Relaxed structures from a DFT study of these cases:
- tetrakis(dimethylamido)hafnium adsorbed on a full inhibitor layer of butanal (bound by butanal → C4H7O* + ½ H2; 3.8 per nm²) on bare Ru(0001)
- the reaction [C4H7O]* + Hf(NMe2)4 → NMe2* + [C4H7O]Hf(NMe2)3* (Hf(NMe2)4 = tetrakis(dimethylamido)hafnium) at a full inhibitor layer of butanal (bound by butanal → C4H7O* + ½ H2; 3.8 per nm²) on bare Ru(0001)
- the reaction Hf(NMe2)4 → C8H23HfN4* + H* (by C-H scission; Hf(NMe2)4 = tetrakis(dimethylamido)hafnium) at a full inhibitor layer of butanal (bound by butanal → C4H7O* + ½ H2; 3.8 per nm²) on bare Ru(0001)
- the reaction Hf(NMe2)4 → Hf(NMe2)3* + NMe2* (Hf(NMe2)4 = tetrakis(dimethylamido)hafnium) at a full inhibitor layer of butanal (bound by butanal → C4H7O* + ½ H2; 3.8 per nm²) on bare Ru(0001)
- tetrakis(dimethylamido)hafnium adsorbed on a full inhibitor layer of butanal (bound by butanal → C4H7O* + ½ H2; 3.8 per nm²), less one molecule per cell, on bare Ru(0001)
- the reaction Hf(NMe2)4 → Hf(NMe2)3* + NMe2* (Hf(NMe2)4 = tetrakis(dimethylamido)hafnium) at a full inhibitor layer of butanal (bound by butanal → C4H7O* + ½ H2; 3.8 per nm²), less one molecule per cell, on bare Ru(0001)
- the reaction [C4H7O]* + Hf(NMe2)4 → NMe2* + [C4H7O]Hf(NMe2)3* (Hf(NMe2)4 = tetrakis(dimethylamido)hafnium) at a full inhibitor layer of butanal (bound by butanal → C4H7O* + ½ H2; 3.8 per nm²), less one molecule per cell, on bare Ru(0001)
- the reaction Hf(NMe2)4 → C8H23HfN4* + H* (by C-H scission; Hf(NMe2)4 = tetrakis(dimethylamido)hafnium) at a full inhibitor layer of butanal (bound by butanal → C4H7O* + ½ H2; 3.8 per nm²), less one molecule per cell, on bare Ru(0001)

They can include metastable forms and reference structures, such as a clean host or a free molecule. Learned potentials proposed many of the starting structures, and made any amorphous part.

A slab (C28H59HfN4O5Ru100), relaxed in r2SCAN+rVV10 with the first 50 atoms held:
197
Lattice="13.485 0 0 -6.7425 11.6784 0 0 0 30" pbc="T T F"
Ru 0 1.557 6
Ru 2.697 1.557 6
Ru 5.394 1.557 6
Ru 8.091 1.557 6
Ru 10.788 1.557 6
Ru -1.349 3.893 6
Ru 1.348 3.893 6
Ru 4.045 3.893 6
Ru 6.742 3.893 6
Ru 9.439 3.893 6
Ru -2.697 6.229 6
Ru 0 6.229 6
Ru 2.697 6.229 6
Ru 5.394 6.229 6
Ru 8.091 6.229 6
Ru -4.046 8.564 6
Ru -1.349 8.564 6
Ru 1.348 8.564 6
Ru 4.045 8.564 6
Ru 6.742 8.564 6
Ru -5.394 10.9 6
Ru -2.697 10.9 6
Ru 0 10.9 6
Ru 2.697 10.9 6
Ru 5.394 10.9 6
Ru 1.348 0.779 8.126
Ru 4.045 0.779 8.126
Ru 6.742 0.779 8.126
Ru 9.439 0.779 8.126
Ru 12.136 0.779 8.126
Ru 0 3.114 8.126
Ru 2.697 3.114 8.126
Ru 5.394 3.114 8.126
Ru 8.091 3.114 8.126
Ru 10.788 3.114 8.126
Ru -1.349 5.45 8.126
Ru 1.348 5.45 8.126
Ru 4.045 5.45 8.126
Ru 6.742 5.45 8.126
Ru 9.439 5.45 8.126
Ru -2.697 7.786 8.126
Ru 0 7.786 8.126
Ru 2.697 7.786 8.126
Ru 5.394 7.786 8.126
Ru 8.091 7.786 8.126
Ru -4.046 10.121 8.126
Ru -1.349 10.121 8.126
Ru 1.348 10.121 8.126
Ru 4.045 10.121 8.126
Ru 6.742 10.121 8.126
Ru 5.397 1.557 10.246
Ru 10.781 1.558 10.218
Ru 1.347 3.894 10.232
Ru 9.442 3.878 10.236
Ru 0.003 6.227 10.249
Ru 5.401 6.212 10.247
Ru 6.759 8.545 10.243
Ru -1.355 8.564 10.229
Ru 4.046 8.56 10.238
Ru 5.394 10.885 10.227
Ru 2.705 1.541 10.266
Ru 8.087 1.546 10.264
Ru 0.008 1.56 10.258
Ru -1.35 3.882 10.253
Ru 4.047 3.879 10.267
Ru 6.719 3.9 10.271
Ru -2.706 6.243 10.253
Ru 2.695 6.234 10.25
Ru 8.062 6.228 10.254
Ru -4.05 8.556 10.279
Ru 1.347 8.559 10.255
Ru -5.401 10.894 10.264
Ru -2.703 10.906 10.279
Ru -0.015 10.906 10.254
Ru 2.684 10.909 10.26
Ru 9.449 5.446 12.239
Ru 1.338 0.748 12.28
Ru 6.735 0.751 12.296
Ru 12.139 0.779 12.257
Ru 2.667 3.105 12.289
Ru 5.384 3.111 12.348
Ru 8.087 3.103 12.259
Ru 10.782 3.092 12.31
Ru -1.371 5.428 12.263
Ru 4.051 5.434 12.275
Ru 1.356 5.453 12.305
Ru 0.016 7.769 12.3
Ru 2.717 7.798 12.303
Ru 8.093 7.757 12.306
Ru -4.086 10.113 12.31
Ru -1.337 10.099 12.31
Ru 1.348 10.126 12.281
Ru 4.094 10.133 12.252
Ru 6.683 10.125 12.321
Ru 9.405 0.735 12.394
Ru 0.005 3.085 12.361
Ru 6.746 5.409 12.407
Ru -2.691 7.724 12.391
Ru 5.356 7.749 12.379
Ru 4.041 0.767 12.462
C -1.309 8.337 14.121
O 5.299 10.013 14.052
H 2.18 3.328 14.213
C 1.171 3.86 14.207
H 9.176 4.493 14.19
H -0.231 7.837 14.152
C 4.192 7.817 14.236
H 3.217 8.396 14.167
C 10.528 1.409 14.255
O 10.612 2.732 14.324
H 7.903 3.18 14.262
O 1.226 5.165 14.337
C 5.332 8.686 14.345
O -1.324 9.633 14.316
H 11.49 0.843 14.351
C 5.129 1.454 14.387
H -1.155 5.647 14.367
H 8.304 6.943 14.354
H -3.886 9.845 14.362
O 5.382 2.808 14.474
H 1.175 9.865 14.454
C 9.353 0.683 14.61
H 6.002 0.824 14.629
C 3.828 0.931 14.647
C 0.067 3.034 14.563
N 7.163 5.15 14.625
C -2.341 7.444 14.555
C 8.226 4.175 14.668
H 3.636 5.769 14.705
H -0.167 0.88 14.83
H 3.114 1.733 14.782
H 8.523 1.31 14.931
H -0.814 3.576 14.892
H -5.182 10.95 14.938
C -1.923 6.085 15.049
H 6.118 8.431 15.05
H 3.525 10.468 15.036
H -2.763 5.389 15.063
C 7.74 6.394 15.148
H -3.131 7.917 15.136
C 4.068 6.656 15.197
C -4.24 10.474 15.211
H 1.362 1.517 15.349
C 0.294 1.743 15.323
C 1.413 10.31 15.442
C 2.71 11.084 15.406
H 5.068 6.375 15.54
H 6.974 7.049 15.542
H 3.199 3.704 15.601
C -3.156 11.46 15.603
H 8.577 3.935 15.699
H 0.56 10.942 15.695
H -2.228 10.917 15.774
H 8.462 6.205 15.95
H 2.145 7.154 16.032
H -4.441 9.754 16.012
H 1.446 9.472 16.142
Hf 6.162 3.856 16.319
C -1.267 6.134 16.43
H -0.367 6.752 16.408
C 3.177 7.041 16.374
H 2.994 11.355 16.432
H 3.298 0.233 16.564
C -0.244 1.841 16.749
H 12.162 2.02 16.735
C 3.097 3.653 16.68
H -0.984 5.134 16.764
H 3.507 7.991 16.807
H 2.731 2.647 16.95
H 9.095 2.312 16.977
H 2.311 4.367 16.971
N 6.986 2.136 17.071
H 3.199 6.279 17.152
H -1.959 6.561 17.161
H -0.059 0.917 17.303
H 0.226 2.665 17.291
N 4.368 3.944 17.287
H 5.012 1.442 17.393
H 6.259 0.192 17.487
H 8.491 0.751 17.531
C 8.311 1.831 17.568
C 6.032 1.243 17.721
N 7.031 5.15 17.692
H 5.344 6.412 17.754
H 6.901 7.269 17.802
H 8.924 4.248 17.957
H 8.931 6.012 18.062
C 6.365 6.361 18.13
C 8.345 5.106 18.296
H 8.434 2.137 18.618
C 4.248 3.95 18.732
H 6.059 1.346 18.817
H 3.842 2.995 19.099
H 3.561 4.74 19.073
H 5.218 4.109 19.203
H 6.318 6.409 19.229
H 8.282 5.055 19.394

A slab (C20H35O5Ru100), relaxed in r2SCAN+rVV10 with the first 50 atoms held:
160
Lattice="13.485 0 0 -6.7425 11.6784 0 0 0 25" pbc="T T F"
Ru 0 1.557 6
Ru 2.697 1.557 6
Ru 5.394 1.557 6
Ru 8.091 1.557 6
Ru 10.788 1.557 6
Ru -1.349 3.893 6
Ru 1.348 3.893 6
Ru 4.045 3.893 6
Ru 6.742 3.893 6
Ru 9.439 3.893 6
Ru -2.697 6.229 6
Ru 0 6.229 6
Ru 2.697 6.229 6
Ru 5.394 6.229 6
Ru 8.091 6.229 6
Ru -4.046 8.564 6
Ru -1.349 8.564 6
Ru 1.348 8.564 6
Ru 4.045 8.564 6
Ru 6.742 8.564 6
Ru -5.394 10.9 6
Ru -2.697 10.9 6
Ru 0 10.9 6
Ru 2.697 10.9 6
Ru 5.394 10.9 6
Ru 1.348 0.779 8.126
Ru 4.045 0.779 8.126
Ru 6.742 0.779 8.126
Ru 9.439 0.779 8.126
Ru 12.136 0.779 8.126
Ru 0 3.114 8.126
Ru 2.697 3.114 8.126
Ru 5.394 3.114 8.126
Ru 8.091 3.114 8.126
Ru 10.788 3.114 8.126
Ru -1.349 5.45 8.126
Ru 1.348 5.45 8.126
Ru 4.045 5.45 8.126
Ru 6.742 5.45 8.126
Ru 9.439 5.45 8.126
Ru -2.697 7.786 8.126
Ru 0 7.786 8.126
Ru 2.697 7.786 8.126
Ru 5.394 7.786 8.126
Ru 8.091 7.786 8.126
Ru -4.046 10.121 8.126
Ru -1.349 10.121 8.126
Ru 1.348 10.121 8.126
Ru 4.045 10.121 8.126
Ru 6.742 10.121 8.126
Ru 5.393 1.552 10.247
Ru 10.78 1.554 10.231
Ru 1.347 3.892 10.237
Ru -2.707 6.24 10.24
Ru 0.005 6.225 10.25
Ru 2.692 6.235 10.248
Ru 5.402 6.214 10.222
Ru -1.352 8.567 10.226
Ru 4.043 8.567 10.239
Ru 6.759 8.557 10.233
Ru 5.388 10.886 10.246
Ru 2.699 1.543 10.268
Ru 8.091 1.548 10.254
Ru 0.002 1.559 10.263
Ru -1.353 3.879 10.256
Ru 4.046 3.878 10.256
Ru 6.733 3.887 10.254
Ru 9.438 3.884 10.251
Ru 8.079 6.238 10.254
Ru -4.052 8.559 10.265
Ru 1.354 8.558 10.265
Ru -5.401 10.894 10.275
Ru -2.701 10.903 10.276
Ru -0.01 10.898 10.26
Ru 2.692 10.907 10.276
Ru 1.33 0.746 12.292
Ru 6.739 0.757 12.297
Ru 12.136 0.785 12.278
Ru 2.682 3.103 12.288
Ru 5.404 3.113 12.321
Ru 8.08 3.142 12.278
Ru 10.764 3.107 12.308
Ru -1.371 5.429 12.259
Ru 4.064 5.442 12.269
Ru 6.776 5.447 12.279
Ru 1.348 5.451 12.311
Ru 9.388 5.461 12.271
Ru 5.375 7.734 12.348
Ru 0.013 7.756 12.3
Ru 2.72 7.792 12.302
Ru 8.086 7.751 12.3
Ru -4.077 10.106 12.313
Ru -1.337 10.086 12.317
Ru 1.356 10.124 12.297
Ru 4.098 10.118 12.299
Ru 6.683 10.122 12.336
Ru 4.024 0.763 12.423
Ru 9.401 0.76 12.399
Ru 0.013 3.082 12.365
Ru -2.705 7.722 12.371
C -1.321 8.259 14.117
O 5.334 9.88 14.121
C 1.244 3.888 14.239
H -0.266 7.719 14.156
C 5.222 1.547 14.325
C 10.441 1.587 14.304
O 5.422 2.853 14.334
O 10.506 2.907 14.319
H 2.283 3.417 14.275
H -1.332 5.524 14.317
C 4.35 7.636 14.278
H 3.345 8.132 14.322
O -1.294 9.556 14.31
H 11.407 1.04 14.428
O 1.226 5.193 14.35
H 3.985 5.475 14.413
C 5.452 8.549 14.366
H 1.476 9.799 14.389
H -3.811 9.944 14.439
H 6.127 0.9 14.46
C -2.401 7.409 14.521
C 9.264 0.849 14.615
C 3.952 0.976 14.642
H 1.314 1.207 14.626
C 0.163 3.012 14.557
H 3.233 1.767 14.831
H 8.423 1.492 14.881
H -3.004 5.378 14.902
H -0.723 3.498 14.958
C -2.109 6.003 14.97
C 4.405 6.318 15.017
H 6.325 8.266 14.958
H -3.188 7.906 15.082
H -0.328 1.001 15.167
C 0.513 1.696 15.207
H 5.45 6.043 15.191
H 3.599 10.784 15.239
H -5.014 10.96 15.275
C 1.503 10.314 15.377
C -4.026 10.512 15.369
H 0.531 10.787 15.512
C 2.656 11.288 15.469
C -2.914 11.513 15.626
H -1.971 10.974 15.689
H 2.555 6.547 16.108
H 1.596 9.502 16.104
H -4.066 9.757 16.161
C 3.608 6.353 16.317
C -1.527 5.947 16.383
H -0.567 6.465 16.424
H 2.732 11.625 16.513
H 3.658 0.293 16.61
C 0.966 1.866 16.657
H 1.855 2.499 16.722
H -1.375 4.915 16.704
H 3.679 5.399 16.841
H 3.99 7.14 16.973
H 1.196 0.902 17.116
H -2.211 6.427 17.087
H 0.178 2.341 17.246

A slab (C28H59HfN4O5Ru100), relaxed in r2SCAN+rVV10 with the first 50 atoms held:
197
Lattice="13.485 0 0 -6.7425 11.6784 0 0 0 30" pbc="T T F"
Ru 0 1.557 6
Ru 2.697 1.557 6
Ru 5.394 1.557 6
Ru 8.091 1.557 6
Ru 10.788 1.557 6
Ru -1.349 3.893 6
Ru 1.348 3.893 6
Ru 4.045 3.893 6
Ru 6.742 3.893 6
Ru 9.439 3.893 6
Ru -2.697 6.229 6
Ru 0 6.229 6
Ru 2.697 6.229 6
Ru 5.394 6.229 6
Ru 8.091 6.229 6
Ru -4.046 8.564 6
Ru -1.349 8.564 6
Ru 1.348 8.564 6
Ru 4.045 8.564 6
Ru 6.742 8.564 6
Ru -5.394 10.9 6
Ru -2.697 10.9 6
Ru 0 10.9 6
Ru 2.697 10.9 6
Ru 5.394 10.9 6
Ru 1.348 0.779 8.126
Ru 4.045 0.779 8.126
Ru 6.742 0.779 8.126
Ru 9.439 0.779 8.126
Ru 12.136 0.779 8.126
Ru 0 3.114 8.126
Ru 2.697 3.114 8.126
Ru 5.394 3.114 8.126
Ru 8.091 3.114 8.126
Ru 10.788 3.114 8.126
Ru -1.349 5.45 8.126
Ru 1.348 5.45 8.126
Ru 4.045 5.45 8.126
Ru 6.742 5.45 8.126
Ru 9.439 5.45 8.126
Ru -2.697 7.786 8.126
Ru 0 7.786 8.126
Ru 2.697 7.786 8.126
Ru 5.394 7.786 8.126
Ru 8.091 7.786 8.126
Ru -4.046 10.121 8.126
Ru -1.349 10.121 8.126
Ru 1.348 10.121 8.126
Ru 4.045 10.121 8.126
Ru 6.742 10.121 8.126
Ru 8.092 1.546 10.247
Ru 2.697 1.554 10.234
Ru 5.4 1.56 10.24
Ru 10.792 1.557 10.242
Ru 9.437 3.89 10.248
Ru 0.011 6.222 10.243
Ru 8.07 6.221 10.245
Ru -1.35 8.567 10.248
Ru 1.342 8.565 10.23
Ru 4.045 8.551 10.236
Ru 6.741 8.55 10.249
Ru 5.386 10.909 10.237
Ru 0.005 1.565 10.278
Ru -1.34 3.89 10.265
Ru 1.344 3.89 10.266
Ru 4.048 3.889 10.263
Ru 6.732 3.905 10.274
Ru -2.698 6.231 10.256
Ru 2.706 6.214 10.257
Ru 5.396 6.223 10.271
Ru -4.05 8.576 10.262
Ru -5.385 10.905 10.251
Ru -2.689 10.904 10.258
Ru -0.003 10.903 10.27
Ru 2.698 10.899 10.257
Ru 6.746 0.74 12.277
Ru 1.338 0.779 12.288
Ru 12.169 0.752 12.293
Ru 2.689 3.108 12.293
Ru 5.39 3.108 12.34
Ru 8.084 3.086 12.288
Ru 10.785 3.088 12.279
Ru 1.393 5.434 12.309
Ru 4.029 5.417 12.297
Ru -1.37 5.477 12.305
Ru 9.427 5.463 12.272
Ru -2.706 7.802 12.274
Ru 0.018 7.778 12.263
Ru 5.38 7.839 12.312
Ru 8.081 7.819 12.278
Ru -4.071 10.117 12.291
Ru 1.352 10.099 12.293
Ru 4.09 10.088 12.275
Ru 6.787 10.143 12.264
Ru 4.065 0.789 12.388
Ru 9.475 0.776 12.401
Ru -0.017 3.111 12.416
Ru 6.754 5.469 12.418
Ru 2.662 7.752 12.376
Ru -1.348 10.078 12.351
O 4.596 8.958 14.059
C 9.474 2.13 14.225
H 9.285 5.176 14.218
H 10.374 2.796 14.311
C -0.238 4.737 14.312
O -1.289 5.517 14.348
H 8.775 6.967 14.274
C 3.522 8.175 14.333
C 4.968 1.265 14.398
O 5.503 2.536 14.392
O 8.309 2.8 14.371
H 0.763 5.227 14.439
H -2.14 7.963 14.44
C 2.17 8.628 14.351
H 2.042 9.733 14.365
O -1.231 9.844 14.364
C 3.558 1.13 14.499
N 7.186 5.545 14.524
C 9.667 0.767 14.588
H 11.815 0.858 14.553
H 3.07 2.094 14.648
C -0.303 3.334 14.588
H -4.95 11.636 14.561
C 8.567 5.931 14.655
H 5.633 0.472 14.751
H 6.644 7.589 14.762
H -3.493 10.698 14.819
H -1.317 3.042 14.859
H 3.75 7.288 14.924
H 0.229 7.767 14.856
H 4.42 10.932 14.851
H 8.798 0.287 15.035
C -1.883 8.889 15.01
C 11.014 0.305 15.094
C -3.971 11.651 15.073
H 3.86 4.014 15.173
H 5.381 6.398 15.189
C 6.446 6.604 15.219
H 1.698 3.158 15.285
C 1.234 7.89 15.28
H 1.628 6.878 15.423
H 0.729 1.702 15.498
C 0.706 2.791 15.561
H 8.881 5.96 15.705
H 10.163 4.183 15.844
Hf 6.864 3.457 15.901
H 3.476 5.451 16.134
C 3.884 4.424 16.185
H 6.757 6.659 16.271
C -2.197 8.925 16.314
H -3.004 6.979 16.387
H 0.66 9.585 16.486
C 2.487 0.002 16.579
C 11.242 0.48 16.594
C 1.132 8.609 16.619
N 5.218 4.412 16.729
H 3.178 3.853 16.812
H -5.087 11.007 16.804
H 12.258 0.174 16.857
H 2.214 1.001 16.918
H 11.103 1.513 16.91
C 9.9 4.142 16.9
H -1.882 9.801 16.879
N 6.701 1.716 17.011
C 0.385 3.242 16.987
C -2.921 7.848 17.043
H 2.127 8.758 17.048
H 4.608 1.757 17.131
N 8.481 3.98 17.124
H 0.396 4.333 17.056
H 1.056 11.587 17.148
H 8.753 1.399 17.249
H -3.397 11.354 17.159
H 3.804 11.536 17.161
H 5.327 0.143 17.268
H -0.607 2.901 17.291
H 0.529 8.044 17.33
H -3.948 8.173 17.268
H 10.463 3.311 17.354
H 10.296 5.055 17.367
C 7.803 0.944 17.526
C 5.46 1.205 17.528
H 1.108 2.852 17.707
H 4.823 6.211 17.759
C 5.233 5.203 17.942
H -1.291 6.947 18.166
H 6.242 5.332 18.33
C -2.246 7.443 18.354
H 7.767 0.87 18.626
H 5.422 1.268 18.63
C 8.278 3.874 18.563
H 4.617 4.75 18.736
H 7.265 3.55 18.802
H -2.872 6.757 18.928
H 8.97 3.141 19.005
H -2.051 8.318 18.978
H 8.463 4.833 19.071

A slab (C28H59HfN4O5Ru100), relaxed in r2SCAN+rVV10 with the first 50 atoms held:
197
Lattice="13.485 0 0 -6.7425 11.6784 0 0 0 30" pbc="T T F"
Ru 0 1.557 6
Ru 2.697 1.557 6
Ru 5.394 1.557 6
Ru 8.091 1.557 6
Ru 10.788 1.557 6
Ru -1.349 3.893 6
Ru 1.348 3.893 6
Ru 4.045 3.893 6
Ru 6.742 3.893 6
Ru 9.439 3.893 6
Ru -2.697 6.229 6
Ru 0 6.229 6
Ru 2.697 6.229 6
Ru 5.394 6.229 6
Ru 8.091 6.229 6
Ru -4.046 8.564 6
Ru -1.349 8.564 6
Ru 1.348 8.564 6
Ru 4.045 8.564 6
Ru 6.742 8.564 6
Ru -5.394 10.9 6
Ru -2.697 10.9 6
Ru 0 10.9 6
Ru 2.697 10.9 6
Ru 5.394 10.9 6
Ru 1.348 0.779 8.126
Ru 4.045 0.779 8.126
Ru 6.742 0.779 8.126
Ru 9.439 0.779 8.126
Ru 12.136 0.779 8.126
Ru 0 3.114 8.126
Ru 2.697 3.114 8.126
Ru 5.394 3.114 8.126
Ru 8.091 3.114 8.126
Ru 10.788 3.114 8.126
Ru -1.349 5.45 8.126
Ru 1.348 5.45 8.126
Ru 4.045 5.45 8.126
Ru 6.742 5.45 8.126
Ru 9.439 5.45 8.126
Ru -2.697 7.786 8.126
Ru 0 7.786 8.126
Ru 2.697 7.786 8.126
Ru 5.394 7.786 8.126
Ru 8.091 7.786 8.126
Ru -4.046 10.121 8.126
Ru -1.349 10.121 8.126
Ru 1.348 10.121 8.126
Ru 4.045 10.121 8.126
Ru 6.742 10.121 8.126
Ru 5.4 1.548 10.245
Ru 2.686 1.554 10.233
Ru 8.089 1.563 10.25
Ru 10.799 1.555 10.221
Ru 4.043 3.885 10.246
Ru 9.44 3.884 10.243
Ru 5.404 6.218 10.248
Ru 8.064 6.237 10.247
Ru -1.351 8.555 10.233
Ru 4.044 8.562 10.239
Ru -2.696 10.874 10.233
Ru -0.016 10.908 10.247
Ru 2.694 10.891 10.233
Ru 5.381 10.895 10.239
Ru -0.003 1.56 10.273
Ru -1.345 3.879 10.275
Ru 1.344 3.888 10.259
Ru 6.735 3.897 10.288
Ru -2.704 6.238 10.26
Ru 0.001 6.219 10.255
Ru 2.678 6.231 10.257
Ru 6.753 8.546 10.251
Ru -4.05 8.557 10.263
Ru 1.341 8.557 10.253
Ru -5.41 10.892 10.272
Ru 3.998 0.722 12.33
Ru 9.398 0.736 12.343
Ru 1.357 0.762 12.3
Ru 6.769 0.785 12.294
Ru 12.15 0.782 12.272
Ru 2.758 3.111 12.292
Ru 5.318 3.092 12.309
Ru 8.139 3.133 12.297
Ru 10.723 3.113 12.322
Ru -1.383 5.438 12.274
Ru 1.32 5.434 12.333
Ru 4.032 5.444 12.268
Ru 9.428 5.469 12.267
Ru 0.018 7.77 12.307
Ru 2.698 7.797 12.304
Ru 8.11 7.777 12.323
Ru -4.08 10.087 12.291
Ru -1.321 10.115 12.302
Ru 1.35 10.124 12.263
Ru 6.69 10.148 12.322
Ru 4.104 10.154 12.281
Ru -0.024 3.089 12.398
Ru 6.719 5.377 12.436
Ru -2.693 7.747 12.394
Ru 5.319 7.781 12.434
H 6.705 6.979 13.283
O 3.959 2.817 14.12
H 3.051 8.386 14.141
O 9.497 2.867 14.151
C 4.021 7.785 14.234
H -0.216 7.987 14.178
C -1.27 8.512 14.154
O 5.059 10.005 14.171
C 2.897 0.607 14.253
C 8.423 0.659 14.307
H 1.92 1.154 14.255
O -1.24 9.807 14.336
H -3.989 10.079 14.343
H 7.436 1.181 14.359
C 4.033 1.48 14.357
C 9.559 1.531 14.365
O 1.06 5.197 14.363
C 5.13 8.683 14.423
C 0.873 3.898 14.492
H 7.481 3.918 14.508
C 6.719 4.719 14.546
H 1.267 10.203 14.497
C -0.382 3.248 14.594
H 3.484 5.71 14.646
H -1.01 5.966 14.557
C -2.326 7.638 14.573
H -1.254 3.887 14.705
H 12.485 1.172 14.807
H 1.762 3.321 14.78
H 5.75 4.257 14.762
H 9.004 5.8 14.84
H 8.092 7.307 14.762
H 10.425 1.183 14.93
H 4.878 1.163 14.973
C -3.884 10.976 15.012
H -2.645 5.552 15.076
C -1.872 6.32 15.147
H -3.128 8.138 15.116
H 5.915 8.382 15.12
C 1.733 11.034 15.073
C 3.844 6.612 15.171
H 2.78 10.75 15.217
C -0.478 1.958 15.375
C 8.251 6.393 15.385
H 0.526 1.565 15.545
H -2.915 10.805 15.483
H -5.997 10.921 15.502
N 7.052 5.647 15.582
H 4.822 6.375 15.602
H 1.86 7.192 15.794
C -5.029 10.872 16.011
H -0.068 11.327 16.235
H 8.69 6.717 16.339
C 2.829 6.978 16.252
C 0.991 11.117 16.403
H -4.977 9.921 16.545
H 11.302 2.554 16.571
C -1.4 6.447 16.596
H 1.76 -0.001 16.749
C -1.175 2.16 16.717
H 3.773 2.583 16.741
H 3.789 4.338 16.747
H -0.585 7.171 16.676
H 8.618 3.515 16.824
H 3.164 7.864 16.799
H 8.152 0.235 17.024
H -1.039 5.487 16.974
H 2.681 6.168 16.969
H 1.062 10.175 16.952
H -2.216 6.785 17.242
H 12.233 1.219 17.268
H -0.627 2.875 17.336
C 4.016 3.459 17.358
H 10.044 4.402 17.367
H 6.87 8.058 17.447
Hf 6.51 5.144 17.529
C 9.125 3.908 17.717
H 5.577 1.347 17.814
N 5.406 3.452 17.771
H 5.248 8.673 17.785
H 3.33 3.459 18.221
C 6.066 8.057 18.191
H 9.426 3.042 18.327
C 5.752 2.225 18.454
N 8.27 4.821 18.453
N 5.636 6.704 18.482
H 6.805 2.23 18.743
H 6.448 8.566 19.089
H 3.709 7.256 19.163
H 5.152 2.083 19.366
H 9.843 5.895 19.364
C 4.585 6.669 19.476
C 8.915 5.363 19.624
H 4.256 5.641 19.647
H 8.249 6.065 20.129
H 9.187 4.575 20.34
H 4.926 7.079 20.438
